Relaxed structures from a DFT study of S on As's site at the Ga core of the 90° Shockley partial in GaAs (F-43m)

They can include metastable forms and reference structures, such as a clean host or a free molecule. Learned potentials proposed many of the starting structures, and made any amorphous part.

The defect in the dipole's cell (As287Ga288S, charge +2, net moment 1 μB), relaxed in r2SCAN:
576
Lattice="19.6274 -19.6999 0.0151 21.968 19.6999 -0.0305 0 0 16.0337" pbc="T T T"
As 15.681 -13.531 0.009
Ga 17.999 -12.706 0.011
As 10.981 -10.255 0.02
As 17.969 -10.248 0.008
Ga 20.286 -9.43 0.007
As 20.324 -6.974 0.007
As 27.202 -6.989 0
Ga 22.641 -6.153 0.004
Ga 29.507 -6.2 0.019
Ga 8.593 -6.124 0.012
Ga 15.701 -6.141 0.003
As 8.503 -3.66 0.006
As 15.825 -3.683 0.002
As 22.763 -3.694 0.003
As 29.563 -3.744 0.012
Ga 3.806 -2.876 0.008
Ga 18.186 -2.869 0.006
Ga 25.082 -2.863 -0.006
As 18.512 -0.423 0.015
Ga 1.1 0.416 0.013
Ga 7.902 0.39 0.026
Ga 20.841 0.421 -0.007
As 35.449 2.826 0.003
As 21.137 2.868 -0.001
Ga 23.471 3.706 -0.005
Ga 37.759 3.712 -0.013
Ga 16.64 3.753 -0.004
As 30.602 6.103 0.03
As 16.71 6.186 0.005
As 23.581 6.16 -0.002
Ga 19.007 6.991 -0.002
Ga 25.912 6.972 0.002
Ga 32.939 6.954 -0.002
As 12.137 9.419 -0.012
As 19.024 9.436 0.002
As 25.947 9.434 -0.002
Ga 14.436 10.21 0.027
Ga 21.322 10.262 -0.007
Ga 28.272 10.253 0.009
As 21.281 12.717 -0.011
As 28.246 12.72 -0.009
Ga 16.691 13.464 -0.009
Ga 23.583 13.537 -0.015
As 23.471 15.994 -0.026
Ga 18.85 16.797 -0.021
As 3.444 -0.422 0.063
Ga 30.588 3.617 0.085
As 14.406 12.647 0.069
Ga 31.874 -3.016 0.216
Ga 13.893 0.616 0.26
As 32.432 -0.626 0.724
Ga 11.632 0.631 1.253
As 34.726 -0.617 1.74
Ga 12.173 -6.052 1.946
As 12.226 -3.56 1.858
As 28.79 -0.476 1.948
Ga 24.323 0.425 1.934
As 10.977 2.942 1.886
Ga 6.493 3.752 1.942
Ga 8.706 7.024 1.948
As 16.993 -16.815 2.007
Ga 19.296 -15.982 2.008
As 19.173 -13.532 2.009
As 26.055 -13.511 1.989
Ga 14.472 -12.744 2.015
Ga 21.475 -12.71 2.007
As 14.467 -10.262 2.009
As 21.441 -10.259 2.005
As 28.309 -10.251 1.991
Ga 30.62 -9.502 2.003
Ga 9.816 -9.398 2.027
Ga 16.8 -9.433 2.015
Ga 23.744 -9.44 2.003
As 30.608 -7.078 2.009
As 16.84 -6.965 2.02
As 23.772 -6.988 2.003
As 9.827 -6.903 2.011
Ga 19.177 -6.153 2.014
Ga 26.074 -6.173 2.001
As 5.019 -3.68 2.02
As 19.303 -3.693 2.019
As 26.166 -3.718 1.998
Ga 35.107 -3.036 2.008
Ga 21.642 -2.861 2.004
Ga 28.47 -2.933 2.013
Ga 14.672 -2.817 1.985
As 21.966 -0.413 1.988
Ga 4.628 0.425 2.049
Ga 17.474 0.418 2.047
Ga 39.275 0.432 1.968
As 4.245 2.871 1.995
As 17.706 2.871 2.005
As 24.633 2.871 1.989
Ga 34.159 3.573 2.008
Ga 20.016 3.699 2.005
Ga 27.008 3.667 1.998
Ga 13.22 3.835 1.964
As 27.087 6.136 2
As 34.103 6.074 1.994
As 13.275 6.248 2.002
As 20.126 6.152 2.004
Ga 29.436 6.939 2.04
Ga 15.583 6.991 2.01
Ga 22.436 6.984 2.002
As 15.585 9.424 2.026
As 22.471 9.442 2
As 29.462 9.427 2.013
Ga 17.876 10.242 2.008
Ga 24.786 10.265 2
As 17.834 12.689 2.006
As 24.759 12.727 1.993
Ga 20.119 13.523 1.995
Ga 27.076 13.555 1.997
As 20.007 15.977 1.982
Ga 22.286 16.814 1.978
As 21.965 19.272 1.981
Ga 32.893 -6.3 2.116
Ga 7.339 -2.824 2.052
As 15.165 -0.399 2.079
As 31.711 2.771 2.138
As 32.855 -3.871 2.241
As 7.02 -0.363 2.163
Ga 31.034 0.397 2.454
As 11.649 -0.353 3.62
Ga 11.145 -2.771 3.916
As 38.08 -0.429 3.912
Ga 27.644 0.404 3.902
Ga 35.694 0.416 3.877
Ga 9.886 3.821 3.912
As 9.855 6.244 3.942
As 20.448 -16.823 4.014
Ga 22.731 -15.984 4.013
As 15.68 -13.542 4.014
As 22.621 -13.539 4.011
Ga 18.001 -12.717 4.012
Ga 24.908 -12.72 4.004
As 10.98 -10.263 4.025
As 17.973 -10.259 4.012
As 24.87 -10.277 4.007
Ga 27.161 -9.472 3.998
Ga 13.302 -9.391 4.004
Ga 20.291 -9.441 4.01
As 20.328 -6.985 4.01
As 27.159 -7.042 4.006
As 13.322 -6.899 3.982
Ga 29.469 -6.332 4.012
Ga 22.643 -6.161 4.007
Ga 15.679 -6.112 4.022
Ga 8.666 -6.035 4.024
As 29.46 -3.919 4.001
As 36.24 -3.767 4.031
As 22.761 -3.704 4.004
As 15.773 -3.644 4.032
As 8.683 -3.524 4.022
Ga 3.788 -2.889 4.015
Ga 18.158 -2.851 4.019
Ga 25.074 -2.877 3.998
As 3.454 -0.43 4.009
As 25.344 -0.424 3.974
Ga 1.129 0.424 3.992
Ga 20.865 0.421 4.023
As 28.149 2.826 4.024
As 14.276 2.885 3.959
As 21.146 2.87 4.006
As 35.425 2.859 3.995
As 7.604 3.004 3.985
Ga 16.584 3.691 4.006
Ga 23.482 3.701 3.997
Ga 37.764 3.701 3.976
As 16.681 6.143 4.014
As 23.593 6.162 4.001
Ga 32.94 6.942 4.007
Ga 12.147 7.029 4.004
Ga 18.985 6.963 4.007
Ga 25.925 6.982 4.002
As 19.013 9.414 4.007
As 12.133 9.451 4.01
As 25.967 9.452 4
Ga 14.445 10.199 4.039
Ga 21.311 10.249 4.005
Ga 28.297 10.288 4.009
As 21.274 12.705 3.999
As 28.3 12.774 3.997
Ga 16.692 13.483 4.019
Ga 23.574 13.528 3.995
As 23.459 15.984 3.985
Ga 18.854 16.819 3.979
As 18.509 -0.407 4.078
Ga 13.999 0.427 4.057
Ga 30.571 3.609 4.132
As 30.596 6.096 4.072
As 14.425 12.626 4.079
Ga 31.669 -3.043 4.244
Ga 8.017 0.613 4.215
As 31.152 -0.639 4.772
Ga 10.391 0.624 5.454
As 28.849 -0.624 5.762
As 34.778 -0.481 5.924
Ga 39.252 0.422 5.925
As 10.944 2.961 5.918
As 16.973 -16.822 6.016
Ga 19.285 -15.992 6.021
As 19.164 -13.54 6.021
As 26.055 -13.504 6.019
Ga 14.509 -12.701 6.017
Ga 21.468 -12.719 6.017
As 21.433 -10.267 6.018
As 28.313 -10.252 6.001
As 14.485 -10.233 6.005
Ga 30.615 -9.476 6.03
Ga 9.816 -9.402 6.031
Ga 16.816 -9.424 6.014
Ga 23.735 -9.449 6.012
As 30.606 -7.05 6.039
As 16.854 -6.964 6.01
As 23.758 -7 6.015
As 9.825 -6.908 6.031
Ga 19.187 -6.152 6.012
Ga 26.06 -6.202 6.011
Ga 12.17 -6.062 6.005
As 26.126 -3.757 6.012
As 5.004 -3.702 6.014
As 19.314 -3.698 6.009
As 12.221 -3.568 5.996
Ga 28.425 -3.028 5.986
Ga 7.321 -2.853 6.012
Ga 21.652 -2.867 6.009
Ga 35.081 -2.944 6.017
As 21.98 -0.42 6.017
Ga 4.503 0.433 6.019
Ga 24.301 0.437 5.997
As 4.245 2.884 6.004
As 17.684 2.866 6.018
As 24.617 2.88 6.008
Ga 13.255 3.735 5.983
Ga 20.009 3.688 6.008
Ga 26.975 3.696 6.001
Ga 34.239 3.69 6.036
Ga 6.503 3.761 6.03
As 20.122 6.146 6.011
As 13.261 6.177 5.995
As 27.076 6.156 6.013
As 34.156 6.152 6.009
Ga 8.714 7.016 5.96
Ga 15.564 6.968 6.021
Ga 22.435 6.975 6.005
Ga 29.42 6.967 6.048
As 15.578 9.406 6.04
As 22.47 9.434 6.007
As 29.456 9.445 6.022
Ga 17.875 10.223 6.012
Ga 24.786 10.253 6.004
As 17.843 12.668 6.01
As 24.753 12.715 5.998
Ga 20.12 13.529 6.001
Ga 27.069 13.537 5.996
As 20.01 15.987 5.988
Ga 22.292 16.823 5.988
As 21.982 19.284 5.959
Ga 32.902 -6.288 6.093
Ga 14.634 -2.784 6.054
As 6.814 -0.418 6.086
Ga 17.31 0.424 6.069
As 32.869 -3.856 6.173
As 14.9 -0.33 6.192
As 31.912 2.824 6.151
Ga 32.551 0.442 6.459
As 10.174 -0.418 7.7
Ga 10.825 -2.818 7.918
As 25.502 -0.422 7.939
Ga 27.897 0.417 7.898
Ga 35.931 0.391 7.878
Ga 9.875 3.804 7.939
As 20.455 -16.823 8.029
Ga 22.744 -15.987 8.031
As 15.681 -13.53 8.025
As 22.627 -13.537 8.023
Ga 18 -12.706 8.025
Ga 24.907 -12.688 8.012
As 10.981 -10.255 8.038
As 17.969 -10.248 8.023
As 24.885 -10.245 8.019
Ga 13.313 -9.418 8.013
Ga 20.287 -9.431 8.021
Ga 27.183 -9.431 8.003
As 20.324 -6.974 8.022
As 27.202 -6.987 8.016
As 13.353 -6.943 7.989
Ga 22.641 -6.153 8.018
Ga 29.507 -6.199 8.036
Ga 8.594 -6.13 8.039
Ga 15.702 -6.141 8.016
As 36.23 -3.794 8.004
As 8.504 -3.665 8.045
As 15.827 -3.683 8.009
As 22.763 -3.694 8.018
As 29.563 -3.743 8.03
Ga 3.817 -2.872 8.029
Ga 18.189 -2.868 8.016
Ga 25.082 -2.863 8.01
As 18.519 -0.423 8.015
As 38.228 -0.438 7.959
Ga 1.123 0.419 8.02
Ga 20.847 0.421 7.999
As 35.45 2.827 8.018
As 7.646 2.882 8.023
As 21.138 2.869 8.014
As 28.185 2.855 7.982
As 14.348 3.003 8.025
Ga 23.471 3.706 8.011
Ga 37.76 3.713 8.001
Ga 16.639 3.756 8.026
As 30.602 6.103 8.047
As 9.846 6.225 7.961
As 16.711 6.188 8.026
As 23.582 6.161 8.015
Ga 12.149 6.994 7.997
Ga 19.008 6.992 8.017
Ga 25.912 6.972 8.018
Ga 32.939 6.955 8.015
As 12.137 9.419 8.005
As 19.025 9.438 8.02
As 25.947 9.434 8.015
Ga 14.436 10.21 8.044
Ga 21.324 10.264 8.011
Ga 28.273 10.252 8.027
As 21.284 12.72 8.007
As 28.246 12.72 8.011
Ga 16.691 13.465 8.007
Ga 23.587 13.541 8.004
As 23.479 16 7.993
Ga 18.851 16.798 7.994
As 3.484 -0.413 8.066
Ga 7.903 0.409 8.098
Ga 30.588 3.617 8.101
As 14.406 12.647 8.086
Ga 31.874 -3.016 8.233
Ga 13.89 0.62 8.289
As 32.431 -0.626 8.741
Ga 11.65 0.598 9.341
As 34.726 -0.617 9.755
As 12.246 -3.575 9.875
Ga 24.323 0.426 9.949
As 10.948 2.921 9.916
As 16.988 -16.816 10.023
Ga 19.288 -15.981 10.027
As 19.17 -13.531 10.026
As 26.058 -13.496 10.022
Ga 14.471 -12.744 10.031
Ga 21.47 -12.706 10.021
As 14.467 -10.261 10.025
As 21.438 -10.255 10.022
As 28.308 -10.243 10.006
Ga 30.621 -9.501 10.019
Ga 9.817 -9.398 10.046
Ga 16.8 -9.432 10.03
Ga 23.739 -9.431 10.02
As 30.608 -7.077 10.026
As 16.839 -6.963 10.034
As 23.769 -6.981 10.022
As 9.83 -6.904 10.034
Ga 19.176 -6.151 10.028
Ga 26.073 -6.172 10.017
Ga 12.179 -6.062 9.963
As 5.03 -3.667 10.043
As 19.303 -3.692 10.033
As 26.165 -3.717 10.015
Ga 35.107 -3.037 10.024
Ga 21.642 -2.86 10.019
Ga 28.469 -2.932 10.03
Ga 14.689 -2.814 9.997
As 28.788 -0.476 9.966
As 21.965 -0.412 10
Ga 39.277 0.431 9.977
As 4.255 2.869 10.042
As 17.715 2.869 10.024
As 24.635 2.871 10.004
Ga 34.157 3.573 10.024
Ga 20.022 3.7 10.022
Ga 27.009 3.668 10.014
Ga 6.486 3.777 9.975
Ga 13.204 3.826 10.007
As 27.088 6.137 10.017
As 34.103 6.073 10.011
As 13.269 6.24 10.021
As 20.13 6.154 10.021
Ga 8.708 7.036 9.953
Ga 15.579 6.987 10.031
Ga 22.439 6.987 10.02
As 15.582 9.42 10.044
As 22.474 9.445 10.018
As 29.463 9.427 10.031
Ga 17.874 10.24 10.026
Ga 24.789 10.269 10.017
As 17.833 12.687 10.023
As 24.764 12.733 10.011
Ga 20.119 13.522 10.012
Ga 27.082 13.565 10.017
As 20.007 15.976 9.998
Ga 22.286 16.813 9.993
As 21.97 19.272 9.984
Ga 32.893 -6.3 10.133
Ga 7.348 -2.794 10.098
As 15.204 -0.401 10.079
Ga 4.627 0.418 10.084
Ga 17.498 0.414 10.05
Ga 29.436 6.939 10.057
As 7.012 -0.317 10.229
As 31.71 2.771 10.154
As 32.855 -3.871 10.257
Ga 31.033 0.396 10.471
As 11.757 -0.372 11.66
Ga 11.189 -2.765 11.933
As 38.082 -0.43 11.923
Ga 27.642 0.404 11.92
Ga 35.695 0.415 11.892
Ga 9.884 3.822 11.936
As 20.435 -16.826 12.031
Ga 22.711 -15.977 12.036
As 15.677 -13.541 12.03
As 22.611 -13.534 12.029
Ga 17.998 -12.714 12.029
Ga 24.893 -12.706 12.024
As 10.982 -10.265 12.043
As 17.97 -10.256 12.029
As 24.865 -10.268 12.025
Ga 27.159 -9.469 12.015
Ga 13.304 -9.393 12.022
Ga 20.287 -9.437 12.027
As 20.326 -6.981 12.028
As 27.158 -7.04 12.023
As 13.325 -6.902 12.001
Ga 29.468 -6.331 12.029
Ga 22.64 -6.155 12.025
Ga 15.682 -6.113 12.038
Ga 8.672 -6.019 12.044
As 29.46 -3.918 12.018
As 36.238 -3.77 12.047
As 22.758 -3.7 12.021
As 15.779 -3.645 12.048
Ga 3.778 -2.89 12.033
Ga 18.163 -2.851 12.036
Ga 25.072 -2.876 12.016
As 3.425 -0.435 12.024
As 25.34 -0.423 11.992
Ga 1.111 0.419 12.005
Ga 20.87 0.42 12.04
As 28.148 2.827 12.041
As 14.286 2.869 11.978
As 21.153 2.87 12.021
As 35.421 2.857 12.01
S 7.584 3.047 12.014
Ga 16.586 3.688 12.021
Ga 23.487 3.702 12.013
Ga 37.758 3.701 11.992
As 16.684 6.14 12.03
As 9.824 6.241 11.956
As 23.596 6.163 12.017
Ga 32.941 6.941 12.024
Ga 12.137 7.012 12.021
Ga 18.986 6.962 12.024
Ga 25.927 6.984 12.018
As 12.123 9.438 12.027
As 19.013 9.413 12.024
As 25.97 9.455 12.017
Ga 21.311 10.248 12.021
Ga 28.3 10.293 12.026
As 21.272 12.703 12.016
As 28.306 12.781 12.015
Ga 16.689 13.479 12.035
Ga 23.572 13.525 12.012
As 23.452 15.98 12.001
Ga 18.852 16.816 11.995
As 8.703 -3.502 12.05
As 18.519 -0.408 12.094
Ga 14.058 0.398 12.069
Ga 30.57 3.609 12.149
As 30.597 6.095 12.089
Ga 14.438 10.191 12.055
As 14.421 12.619 12.096
Ga 31.669 -3.043 12.261
Ga 8.103 0.613 12.293
As 31.152 -0.64 12.789
Ga 10.342 0.636 13.342
As 28.848 -0.624 13.779
As 34.78 -0.481 13.94
Ga 39.245 0.419 13.942
As 10.927 2.948 13.927
As 16.963 -16.825 14.031
Ga 19.271 -15.992 14.036
As 19.159 -13.539 14.037
As 26.056 -13.505 14.021
Ga 14.509 -12.701 14.035
Ga 21.461 -12.715 14.038
As 21.429 -10.263 14.035
As 14.485 -10.233 14.024
As 28.31 -10.25 14.018
Ga 30.614 -9.478 14.048
Ga 9.817 -9.402 14.046
Ga 16.815 -9.422 14.032
Ga 23.73 -9.442 14.03
As 16.853 -6.962 14.029
As 23.755 -6.995 14.032
As 9.828 -6.907 14.045
Ga 19.186 -6.151 14.032
Ga 26.059 -6.201 14.029
Ga 12.175 -6.062 14.024
As 26.126 -3.757 14.029
As 5 -3.7 14.027
As 19.313 -3.695 14.03
As 12.232 -3.572 14.02
Ga 28.425 -3.028 14.003
Ga 21.65 -2.865 14.029
Ga 35.081 -2.945 14.034
Ga 7.304 -2.815 14.018
As 21.976 -0.418 14.04
Ga 24.298 0.437 14.017
As 4.24 2.866 14.001
As 17.695 2.864 14.03
As 24.617 2.881 14.027
Ga 13.24 3.732 13.981
Ga 20.015 3.688 14.023
Ga 26.975 3.696 14.019
Ga 6.481 3.766 14.048
As 20.124 6.146 14.027
As 13.259 6.172 14.01
As 27.077 6.157 14.03
As 34.156 6.152 14.027
Ga 8.713 7.021 13.988
Ga 15.563 6.965 14.034
Ga 22.437 6.975 14.021
As 22.47 9.433 14.023
As 29.457 9.445 14.038
Ga 17.872 10.221 14.028
Ga 24.786 10.253 14.021
As 17.84 12.666 14.027
As 24.753 12.714 14.014
Ga 20.117 13.526 14.018
Ga 27.068 13.54 14.012
As 20.004 15.984 14.004
Ga 22.285 16.82 14.004
As 21.971 19.281 13.977
As 30.605 -7.052 14.055
Ga 32.901 -6.29 14.109
Ga 14.643 -2.788 14.074
As 6.739 -0.388 14.08
Ga 4.453 0.402 14.052
Ga 17.327 0.421 14.09
Ga 34.238 3.689 14.053
Ga 29.42 6.967 14.065
As 15.576 9.403 14.056
As 32.868 -3.857 14.189
As 14.931 -0.338 14.214
As 31.911 2.823 14.168
Ga 32.553 0.442 14.475
As 10.183 -0.392 15.624
Ga 10.817 -2.786 15.919
Ga 27.897 0.417 15.915
Ga 35.931 0.391 15.897
As 20.447 -16.825 16.034
Ga 22.736 -15.989 16.035
As 22.625 -13.538 16.036
Ga 24.907 -12.693 16.032
As 24.885 -10.249 16.028
Ga 13.313 -9.417 16.033
Ga 27.183 -9.433 16.025
As 13.352 -6.941 16.011
As 36.229 -3.795 16.021
As 25.502 -0.422 15.957
As 38.228 -0.438 15.981
As 7.647 2.87 15.992
As 28.185 2.855 16
As 14.352 2.999 16.021
Ga 9.872 3.803 15.951
As 9.846 6.224 15.981
Ga 12.148 6.994 16.012
